Relaxed point defects in In3AsO7 (C2221)

Each is one defect in a periodic cell, named by the atoms that it adds and removes. Nearby atoms may have rearranged, and its site needn't be the most stable one. Unless it was free, the lattice is the bulk crystal's, which may come from another functional.

In in place of one As atom (As7In25O56, charge -1, atomic moments summing to 0.9 μB), loosely relaxed in r2SCAN:
88
Lattice="-7.1255 0 7.0185 -7.1255 0 -7.0185 0 -9.9963 7.0185" pbc="T T T"
O -6.951 -1.421 -5.183
O -9.15 -1.069 -3.801
O -8.146 -3.545 -3.362
O -10.566 -0.672 -1.899
O -7.197 -5.509 -1.752
In -5.123 -2.373 -1.784
In -8.857 -2.282 -1.792
O -6.941 -1.269 -1.766
O -3.458 -0.5 -1.751
O -5.703 -3.831 -0.211
O -8.372 -3.721 -0.182
As -7.131 -4.999 -0.001
In -3.713 -5.049 0.009
In -10.548 -4.929 -0.022
In -14.134 -0.104 0.017
As -3.562 -0.001 -0.003
O -12.134 -1.503 0.089
O -8.996 -1.221 0.127
O -5.897 -6.279 0.181
O -8.56 -6.172 0.208
O -4.533 -1.484 0.151
O -1.974 -0.998 0.165
O -10.878 -6.37 1.729
O -3.415 -3.734 1.726
In -5.333 -2.704 1.709
In -1.608 -2.581 1.73
O -6.927 -1.363 1.747
O -7.311 -8.72 1.767
In -5.397 -7.724 1.784
In -9.14 -7.631 1.77
O -3.755 -6.402 1.806
O -7.065 -4.485 1.752
O -10.514 -3.675 1.756
In -12.47 -2.764 1.767
In -8.674 -2.566 1.764
O -8.665 -6.06 3.31
O -1.522 -6.017 3.341
O -4.658 -1.466 3.25
O -11.753 -1.409 3.329
O -9.178 -1.033 3.307
O -6.033 -6.403 3.365
In -7.134 -9.991 3.512
As -3.566 -9.944 3.539
As -14.237 -4.998 3.512
In -10.675 -4.998 3.504
As -7.149 -4.992 3.507
In -3.623 -5.022 3.503
As -3.564 -0.059 3.474
O -9.618 -8.597 3.691
O -12.69 -3.955 3.705
O -5.642 -3.934 3.678
O -8.256 -3.577 3.664
O -5.098 -8.933 3.803
O -2.431 -8.548 3.754
O -7.304 -8.566 5.172
O -3.375 -3.608 5.181
In -5.15 -2.433 5.188
O -6.98 -1.311 5.182
In -12.706 -7.424 5.255
In -5.521 -7.432 5.306
In -1.802 -7.277 5.301
In -8.913 -7.233 5.258
O -10.863 -6.318 5.25
O -3.726 -6.272 5.298
O -7.283 -5.476 5.259
O -10.501 -3.624 5.308
In -8.895 -2.264 5.26
O -5.534 -4.079 6.802
O -5.153 -8.992 6.859
O -12.376 -8.768 6.882
O -9.238 -8.499 6.933
O -2.599 -8.511 6.853
O -8.061 -3.466 6.86
In -10.692 -9.994 7.017
In -7.263 -9.902 7.009
As -7.123 -4.996 7.017
O -6.189 -6.524 7.18
O -8.713 -5.917 7.232
O -3.658 -9.493 8.764
In -5.358 -7.736 8.774
In -9.088 -7.533 8.839
O -6.971 -4.518 8.775
O -10.823 -9.328 8.917
O -7.278 -8.673 8.853
O -6.033 -6.437 10.37
In -7.151 -9.975 10.536
O -5.085 -8.98 10.725
O -7.33 -8.621 12.304
